Relaxed structures: F-43m ZnSe(111)A on P-3m1 AgScSe2(0001)

4 cells of ZnSe(111)A on 4 of AgScSe2(0001), with [1-10] along [11-20]; the film is strained by −2.7% and −2.7% in the plane and +1.8% along its normal. The learned potential PET-MAD placed the film on the substrate, for up to three pairs of terminations. DFT then relaxed up to 6 Å on each side of the interface, with the rest of the substrate held and the rest of the film rigid, and the same atoms of each slab alone.

The interface (16 Ag, 16 Sc, 60 Se and 28 Zn atoms), relaxed in r2SCAN+rVV10:
120
Lattice="-7.7702 0 0 3.8851 -6.7291 0 0 0 64" pbc="T T F"
Ag 1.921 -3.366 7.719
Ag -0.022 -0.001 7.719
Se -3.848 -4.459 9.046
Se -0.033 -4.499 9.049
Se -5.79 -1.094 9.046
Se -1.976 -1.135 9.049
Sc 0.041 -6.698 10.551
Sc 1.905 -3.381 10.642
Sc -1.901 -3.333 10.551
Sc -0.037 -0.017 10.642
Se -1.936 -5.601 12.081
Se -3.878 -2.237 12.081
Se 1.942 -5.605 12.152
Se 0 -2.241 12.152
Ag -1.942 -3.365 13.881
Ag 1.942 -3.365 13.881
Ag -3.885 0 13.881
Ag 0 0 13.881
Se -3.885 -4.486 15.639
Se 0 -4.486 15.639
Se -5.828 -1.121 15.639
Se -1.942 -1.121 15.639
Sc -1.942 -3.365 17.176
Sc 1.942 -3.365 17.176
Sc -3.885 0 17.176
Sc 0 0 17.176
Se -1.942 -5.608 18.714
Se 1.942 -5.608 18.714
Se -3.885 -2.243 18.714
Se 0 -2.243 18.714
Ag -1.942 -3.365 20.472
Ag 1.942 -3.365 20.472
Ag -3.885 0 20.472
Ag 0 0 20.472
Se -3.885 -4.486 22.23
Se 0 -4.486 22.23
Se -5.828 -1.121 22.23
Se -1.942 -1.121 22.23
Sc -1.942 -3.365 23.767
Sc 1.942 -3.365 23.767
Sc -3.885 0 23.767
Sc 0 0 23.767
Se -1.942 -5.608 25.305
Se 1.942 -5.608 25.305
Se -3.885 -2.243 25.305
Se 0 -2.243 25.305
Ag -1.942 -3.365 27.063
Ag 1.942 -3.365 27.063
Ag -3.885 0 27.063
Ag 0 0 27.063
Se -3.874 -4.506 28.814
Se -0.007 -4.497 28.789
Se -5.833 -1.113 28.815
Se -1.906 -1.107 28.83
Sc -1.931 -3.368 30.338
Sc 1.912 -3.39 30.308
Sc -3.874 -0.001 30.34
Sc -3.85 -6.717 30.404
Se -3.95 -2.29 31.696
Se -1.912 -5.6 31.918
Se 1.986 -5.586 31.902
Se 0.049 -2.229 31.902
Ag -2.138 -2.945 33.499
Ag -3.601 -0.407 33.507
Zn 2.281 -5.409 34.461
Zn 0.352 -2.073 34.46
Zn -1.896 -5.594 34.661
Se 0.211 -4.38 35.254
Se -3.672 -4.158 35.284
Se -5.428 -1.121 35.284
Se -1.596 -0.937 35.311
Zn -3.62 -4.351 37.709
Zn 0.271 -4.346 37.707
Zn -5.563 -0.984 37.709
Zn -1.675 -0.984 37.742
Se -3.611 -6.587 38.599
Se 0.263 -6.588 38.593
Se -5.563 -3.229 38.597
Se -1.675 -3.232 38.593
Zn -3.617 -6.59 41.029
Zn 0.268 -6.59 41.029
Zn -5.56 -3.225 41.029
Zn -1.675 -3.225 41.029
Se -1.675 -5.469 41.907
Se 2.21 -5.469 41.907
Se -3.617 -2.104 41.907
Se 0.268 -2.104 41.907
Zn -1.675 -5.468 44.346
Zn 2.211 -5.468 44.346
Zn -3.617 -2.104 44.346
Zn 0.268 -2.104 44.346
Se -3.617 -4.347 45.224
Se 0.268 -4.347 45.224
Se -5.56 -0.983 45.224
Se -1.675 -0.983 45.224
Zn -3.617 -4.347 47.662
Zn 0.268 -4.347 47.662
Zn -5.56 -0.982 47.662
Zn -1.674 -0.982 47.662
Se -3.617 -6.59 48.54
Se 0.268 -6.59 48.54
Se -5.56 -3.226 48.54
Se -1.675 -3.226 48.54
Zn -3.617 -6.59 50.979
Zn 0.268 -6.59 50.979
Zn -5.56 -3.225 50.979
Zn -1.675 -3.225 50.979
Se -3.618 -2.104 51.611
Se -1.673 -5.468 51.923
Se 2.208 -5.467 51.924
Se 0.267 -2.106 51.925
Zn -3.627 -2.093 53.899
Zn -1.544 -5.388 54.418
Zn 2.07 -5.382 54.421
Zn 0.26 -2.249 54.422
Se -3.622 -4.281 55.202
Se -5.51 -1.011 55.206
Se -1.738 -1.007 55.205
Se 0.259 -4.339 55.531
Zn -3.618 -2.104 56.291

The strained slab of F-43m ZnSe(111)A alone (28 Se and 28 Zn atoms), relaxed in r2SCAN+rVV10:
56
Lattice="-7.7702 0 0 3.8851 -6.7291 0 0 0 34.56" pbc="T T F"
Zn -1.821 -5.551 6.713
Zn 2.364 -5.556 6.711
Zn 0.263 -1.935 6.716
Se 0.27 -4.35 6.844
Se -3.617 -4.088 6.793
Se -5.343 -1.11 6.793
Se -1.9 -1.111 6.79
Zn -3.616 -4.335 9.231
Zn -5.548 -0.99 9.232
Zn -1.688 -0.991 9.23
Zn 0.269 -4.348 9.32
Se -3.618 -6.592 10.13
Se 0.267 -6.6 10.163
Se -5.553 -3.224 10.164
Se -1.681 -3.224 10.163
Zn -3.617 -6.594 12.587
Zn 0.268 -6.594 12.587
Zn -5.56 -3.229 12.587
Zn -1.675 -3.229 12.587
Se -1.675 -5.472 13.465
Se 2.21 -5.472 13.465
Se -3.617 -2.108 13.465
Se 0.268 -2.108 13.465
Zn -1.675 -5.472 15.904
Zn 2.21 -5.472 15.904
Zn -3.617 -2.107 15.904
Zn 0.268 -2.107 15.904
Se -3.617 -4.351 16.782
Se 0.268 -4.351 16.782
Se -5.56 -0.986 16.782
Se -1.675 -0.986 16.782
Zn -3.617 -4.35 19.22
Zn 0.268 -4.35 19.22
Zn -5.56 -0.986 19.22
Zn -1.675 -0.986 19.22
Se -3.617 -6.594 20.098
Se 0.268 -6.594 20.098
Se -5.56 -3.229 20.098
Se -1.675 -3.229 20.098
Zn -3.617 -6.594 22.537
Zn 0.268 -6.594 22.537
Zn -5.56 -3.229 22.537
Zn -1.675 -3.229 22.537
Se -3.618 -2.107 23.169
Se -1.673 -5.471 23.481
Se 2.208 -5.47 23.482
Se 0.266 -2.109 23.483
Zn -3.627 -2.097 25.457
Zn -1.545 -5.392 25.976
Zn 2.07 -5.386 25.979
Zn 0.259 -2.253 25.98
Se -3.622 -4.284 26.76
Se -5.51 -1.015 26.764
Se -1.738 -1.01 26.763
Se 0.258 -4.343 27.089
Zn -3.618 -2.108 27.849

The interface (16 Ag, 16 Sc, 60 Se and 28 Zn atoms), relaxed in r2SCAN+rVV10:
120
Lattice="-7.7702 0 0 3.8851 -6.7291 0 0 0 64" pbc="T T F"
Ag 1.921 -3.366 7.186
Ag -0.022 -0.001 7.186
Se -3.848 -4.459 8.514
Se -0.033 -4.499 8.517
Se -5.79 -1.094 8.514
Se -1.976 -1.135 8.517
Sc 0.041 -6.698 10.018
Sc -1.901 -3.333 10.018
Sc 1.905 -3.381 10.11
Sc -0.037 -0.017 10.11
Se -1.936 -5.601 11.549
Se -3.878 -2.237 11.549
Se 1.942 -5.605 11.62
Se 0 -2.241 11.62
Ag -1.942 -3.365 13.349
Ag 1.942 -3.365 13.349
Ag -3.885 0 13.349
Ag 0 0 13.349
Se -3.885 -4.486 15.106
Se 0 -4.486 15.106
Se -5.828 -1.121 15.106
Se -1.942 -1.121 15.106
Sc -1.942 -3.365 16.644
Sc 1.942 -3.365 16.644
Sc -3.885 0 16.644
Sc 0 0 16.644
Se -1.942 -5.608 18.182
Se 1.942 -5.608 18.182
Se -3.885 -2.243 18.182
Se 0 -2.243 18.182
Ag -1.942 -3.365 19.94
Ag 1.942 -3.365 19.94
Ag -3.885 0 19.94
Ag 0 0 19.94
Se -3.885 -4.486 21.697
Se 0 -4.486 21.697
Se -5.828 -1.121 21.697
Se -1.942 -1.121 21.697
Sc -1.942 -3.365 23.235
Sc 1.942 -3.365 23.235
Sc -3.885 0 23.235
Sc 0 0 23.235
Se -1.942 -5.608 24.773
Se 1.942 -5.608 24.773
Se -3.885 -2.243 24.773
Se 0 -2.243 24.773
Ag -1.942 -3.365 26.531
Ag 1.942 -3.365 26.531
Ag -3.885 0 26.531
Ag 0 0 26.531
Se -0.02 -4.497 28.241
Se -3.873 -4.518 28.308
Se -5.849 -1.094 28.309
Se -1.941 -1.12 28.264
Sc 1.915 -3.38 29.813
Sc -1.928 -3.337 29.779
Sc -3.854 0 29.779
Sc -0.065 -0.038 29.889
Se 1.927 -5.58 31.317
Se -3.93 -2.269 31.276
Se 0.016 -2.271 31.316
Se -1.977 -5.628 31.503
Ag -0.047 -6.669 32.904
Ag -1.916 -3.438 32.904
Se -2.039 -1.18 34.141
Zn -2.234 -3.39 35.595
Zn -4.045 -0.252 35.597
Zn -0.412 -0.245 35.799
Se -2.232 -5.783 36.36
Zn 1.657 -3.537 36.538
Se -4.129 -2.392 36.798
Se 1.611 -5.822 36.865
Se -0.345 -2.435 36.864
Zn -2.251 -5.794 38.993
Zn -4.195 -2.43 39.223
Zn 1.63 -5.793 39.265
Zn -0.31 -2.434 39.264
Se -4.196 -4.674 40.069
Se -0.31 -4.674 40.069
Se -6.138 -1.309 40.069
Se -2.253 -1.309 40.069
Zn -4.195 -4.673 42.507
Zn -0.31 -4.673 42.507
Zn -6.138 -1.309 42.507
Zn -2.253 -1.309 42.507
Se -2.253 -3.552 43.385
Se 1.632 -3.552 43.385
Se -4.196 -0.188 43.385
Se -0.31 -0.188 43.385
Zn -2.253 -3.552 45.823
Zn 1.632 -3.552 45.823
Zn -4.195 -0.187 45.823
Zn -0.31 -0.187 45.823
Se -2.253 -5.795 46.702
Se 1.632 -5.795 46.702
Se -4.196 -2.43 46.702
Se -0.311 -2.43 46.702
Zn -2.253 -5.795 49.14
Zn 1.632 -5.795 49.14
Zn -4.195 -2.43 49.14
Zn -0.31 -2.43 49.14
Se -4.196 -4.674 50.018
Se -0.31 -4.674 50.018
Se -6.138 -1.309 50.018
Se -2.253 -1.309 50.018
Zn -4.2 -4.668 52.453
Zn -0.315 -4.687 52.451
Zn -6.126 -1.294 52.451
Zn -2.276 -1.293 52.451
Se -2.243 -3.537 53.342
Se 1.611 -3.538 53.34
Se -4.202 -0.182 53.317
Se -0.317 -0.201 53.341
Zn 3.564 -6.463 55.714
Zn -2.646 -3.765 55.715
Zn 2.011 -3.766 55.716
Zn -4.206 -0.176 55.755
Se -2.221 -5.812 56.792
Se 1.579 -5.81 56.791
Se -4.203 -2.37 56.789

The strained slab of F-43m ZnSe(111)A alone (28 Se and 28 Zn atoms), relaxed in r2SCAN+rVV10:
56
Lattice="-7.7702 0 0 3.8851 -6.7291 0 0 0 35.84" pbc="T T F"
Se -2.261 -1.312 6.563
Zn -2.262 -3.313 8.104
Zn -3.994 -0.315 8.111
Zn -0.534 -0.316 8.11
Se -2.265 -5.803 8.687
Zn 1.621 -3.554 9.078
Se 1.621 -5.837 9.361
Se -4.17 -2.418 9.359
Se -0.357 -2.419 9.363
Zn -2.266 -5.803 11.446
Zn 1.621 -5.8 11.756
Zn -4.208 -2.44 11.753
Zn -0.32 -2.439 11.757
Se -4.208 -4.682 12.554
Se -0.323 -4.682 12.554
Se -6.15 -1.317 12.554
Se -2.265 -1.317 12.554
Zn -4.208 -4.681 14.992
Zn -0.323 -4.681 14.992
Zn -6.15 -1.317 14.992
Zn -2.265 -1.317 14.992
Se -2.265 -3.56 15.87
Se 1.62 -3.56 15.87
Se -4.208 -0.196 15.87
Se -0.323 -0.196 15.87
Zn -2.265 -3.56 18.309
Zn 1.62 -3.56 18.309
Zn -4.208 -0.195 18.309
Zn -0.323 -0.195 18.309
Se -2.265 -5.803 19.187
Se 1.62 -5.803 19.187
Se -4.208 -2.439 19.187
Se -0.323 -2.439 19.187
Zn -2.265 -5.803 21.625
Zn 1.62 -5.803 21.625
Zn -4.208 -2.438 21.625
Zn -0.323 -2.438 21.625
Se -4.208 -4.682 22.503
Se -0.323 -4.682 22.503
Se -6.15 -1.317 22.503
Se -2.265 -1.317 22.503
Zn -4.212 -4.676 24.938
Zn -0.328 -4.695 24.936
Zn -6.139 -1.302 24.936
Zn -2.288 -1.301 24.936
Se -2.255 -3.545 25.827
Se 1.599 -3.546 25.826
Se -4.214 -0.19 25.802
Se -0.329 -0.209 25.826
Zn 3.551 -6.471 28.199
Zn -2.658 -3.773 28.201
Zn 1.998 -3.774 28.201
Zn -4.218 -0.184 28.241
Se -2.233 -5.82 29.277
Se 1.567 -5.819 29.277
Se -4.215 -2.378 29.274
